Relaxed structures: Cmce Ga(100) on Fd-3m C(111)

1 cell of Ga(100) on 6 of C(111), with [001] along [1-21]; the film is strained by −0.2% and −2.8% in the plane and +1.9% along its normal. The learned potential PET-MAD placed the film on the substrate, for up to three pairs of terminations. DFT then relaxed up to 6 Å on each side of the interface, with the rest of the substrate held and the rest of the film rigid, and the same atoms of each slab alone.

The interface (C84Ga24H6), relaxed in r2SCAN+rVV10:
114
Lattice="0 4.3586 0 -7.5494 0 0 0 0 40.32" pbc="T T F"
H -6.289 0.726 6.588
H -3.773 0.726 6.588
H -1.257 0.726 6.588
H -7.548 2.905 6.588
H -5.031 2.905 6.588
H -2.515 2.905 6.588
C -6.291 0.726 7.688
C -3.774 0.726 7.688
C -1.258 0.726 7.688
C -5.032 2.905 7.688
C -2.516 2.905 7.688
C 0 2.905 7.688
C -5.032 1.452 8.172
C -2.516 1.452 8.172
C 0.001 1.452 8.172
C -6.29 3.631 8.172
C -3.774 3.631 8.172
C -1.258 3.631 8.172
C -5.033 1.452 9.714
C -2.516 1.452 9.714
C 0 1.452 9.714
C -6.291 3.632 9.714
C -3.775 3.632 9.714
C -1.258 3.632 9.714
C -5.033 0 10.226
C -2.516 0 10.226
C 0 0 10.226
C -6.291 2.179 10.226
C -3.774 2.179 10.226
C -1.258 2.179 10.226
C -5.033 0 11.764
C -2.517 0 11.764
C 0 0 11.764
C -6.291 2.179 11.764
C -3.775 2.179 11.764
C -1.258 2.179 11.764
C -6.291 0.726 12.277
C -3.775 0.726 12.277
C -1.258 0.726 12.277
C -5.033 2.906 12.277
C -2.517 2.906 12.277
C 0 2.906 12.277
C -6.291 0.726 13.819
C -3.775 0.726 13.819
C -1.258 0.726 13.819
C -5.033 2.906 13.819
C -2.517 2.906 13.819
C 0 2.906 13.819
C -5.033 1.453 14.332
C -2.517 1.453 14.332
C 0 1.453 14.332
C -6.291 3.632 14.332
C -3.775 3.632 14.332
C -1.258 3.632 14.332
C -5.033 1.453 15.873
C -2.517 1.453 15.873
C 0 1.453 15.873
C -6.291 3.632 15.873
C -3.775 3.632 15.873
C -1.258 3.632 15.873
C -5.033 0 16.387
C -2.517 0 16.387
C 0 0 16.387
C -6.291 2.179 16.387
C -3.775 2.179 16.387
C -1.258 2.179 16.387
C -5.03 0 17.934
C -2.517 0.001 17.945
C -0.004 0.004 17.919
C -6.289 2.183 17.921
C -3.77 2.183 17.946
C -1.258 2.179 17.935
C -6.296 0.729 18.411
C -3.775 0.728 18.449
C -1.258 0.727 18.447
C -7.544 2.911 18.41
C -5.033 2.907 18.446
C -2.513 2.908 18.45
C -7.539 2.918 19.949
C -6.3 0.739 19.955
C -3.783 0.726 20.038
C -2.506 2.905 20.038
C -1.25 0.727 20.052
C -5.04 2.902 20.053
C -7.539 1.478 20.449
C -5.059 1.444 20.483
C -2.518 1.448 20.497
C -3.771 3.626 20.497
C -1.23 3.626 20.478
C -6.3 3.655 20.451
Ga -0.365 2.883 22.248
Ga -5.859 0.708 22.274
Ga -2.498 1.482 22.598
Ga -3.769 3.656 22.604
Ga -6.237 1.519 24.645
Ga -0.044 3.699 24.638
Ga -2.357 0.204 24.764
Ga -3.922 2.385 24.77
Ga -6.189 0.236 26.925
Ga -0.09 2.418 26.925
Ga -2.399 1.596 26.967
Ga -3.877 3.775 26.975
Ga -2.427 0.168 29.201
Ga -6.212 1.628 29.199
Ga -3.84 2.331 29.207
Ga -0.074 3.793 29.208
Ga -6.171 0.249 31.448
Ga -2.399 1.531 31.461
Ga -0.104 2.427 31.46
Ga -3.876 3.712 31.453
Ga -6.269 1.821 33.718
Ga -3.784 2.166 33.73
Ga -0.017 4.001 33.721
Ga -2.502 4.346 33.733

The slab of Fd-3m C(111) alone (C84H6), relaxed in r2SCAN+rVV10:
90
Lattice="0 4.3586 0 -7.5494 0 0 0 0 28" pbc="T T F"
H -6.289 0.726 7.023
H -3.773 0.726 7.023
H -1.257 0.726 7.023
H -7.548 2.905 7.023
H -5.031 2.905 7.023
H -2.515 2.905 7.023
C -6.291 0.726 8.123
C -3.774 0.726 8.123
C -1.258 0.726 8.123
C -5.032 2.905 8.123
C -2.516 2.905 8.123
C 0 2.905 8.123
C -5.032 1.452 8.607
C -2.516 1.452 8.607
C 0.001 1.452 8.607
C -6.29 3.631 8.607
C -3.774 3.631 8.607
C -1.258 3.631 8.607
C -5.033 1.452 10.149
C -2.516 1.452 10.149
C 0 1.452 10.149
C -6.291 3.632 10.149
C -3.775 3.632 10.149
C -1.258 3.632 10.149
C -5.033 0 10.661
C -2.516 0 10.661
C 0 0 10.661
C -6.291 2.179 10.661
C -3.774 2.179 10.661
C -1.258 2.179 10.661
C -5.033 0 12.199
C -2.517 0 12.199
C 0 0 12.199
C -6.291 2.179 12.199
C -3.775 2.179 12.199
C -1.258 2.179 12.199
C -6.291 0.726 12.713
C -3.775 0.726 12.713
C -1.258 0.726 12.713
C -5.033 2.906 12.713
C -2.517 2.906 12.713
C 0 2.906 12.713
C -6.291 0.726 14.254
C -3.775 0.726 14.254
C -1.258 0.726 14.254
C -5.033 2.906 14.254
C -2.517 2.906 14.254
C 0 2.906 14.254
C -5.033 1.453 14.767
C -2.517 1.453 14.767
C 0 1.453 14.767
C -6.291 3.632 14.767
C -3.775 3.632 14.767
C -1.258 3.632 14.767
C -5.033 1.453 16.308
C -2.517 1.453 16.308
C 0 1.453 16.308
C -6.291 3.632 16.308
C -3.775 3.632 16.308
C -1.258 3.632 16.308
C -5.033 0 16.822
C -2.517 0 16.822
C 0 0 16.822
C -6.291 2.179 16.822
C -3.775 2.179 16.822
C -1.258 2.179 16.822
C -6.292 2.177 18.38
C -3.776 2.177 18.376
C -1.254 2.177 18.377
C -5.033 4.357 18.379
C -2.517 4.357 18.376
C -0.001 4.356 18.38
C -6.292 0.724 18.863
C -3.774 0.725 18.86
C -1.259 0.725 18.861
C -7.548 2.904 18.864
C -5.033 2.904 18.863
C -2.516 2.903 18.857
C -6.291 0.718 20.549
C -1.258 0.718 20.55
C -2.516 2.898 20.548
C -3.776 0.721 20.551
C -5.031 2.9 20.55
C 0 2.897 20.553
C -5.035 1.447 20.816
C -2.516 1.445 20.819
C 0 1.443 20.817
C -6.291 3.624 20.816
C -3.772 3.627 20.818
C -1.258 3.623 20.819

The strained slab of Cmce Ga(100) alone (Ga24), relaxed in r2SCAN+rVV10:
24
Lattice="0 4.3586 0 -7.5494 0 0 0 0 25.6" pbc="T T F"
Ga -6.269 0.106 7.016
Ga -2.496 1.911 7.019
Ga -0.015 2.285 7.018
Ga -3.789 4.091 7.018
Ga -2.412 0.381 9.345
Ga -6.186 1.635 9.345
Ga -3.869 2.562 9.347
Ga -0.093 3.815 9.346
Ga -6.204 0.289 11.64
Ga -2.428 1.729 11.636
Ga -0.073 2.468 11.638
Ga -3.849 3.907 11.643
Ga -2.423 0.284 13.907
Ga -6.208 1.744 13.905
Ga -3.836 2.447 13.912
Ga -0.07 3.909 13.913
Ga -6.167 0.365 16.153
Ga -2.395 1.647 16.167
Ga -0.101 2.543 16.165
Ga -3.872 3.828 16.158
Ga -2.498 0.103 18.438
Ga -6.265 1.937 18.424
Ga -3.78 2.281 18.435
Ga -0.013 4.117 18.427
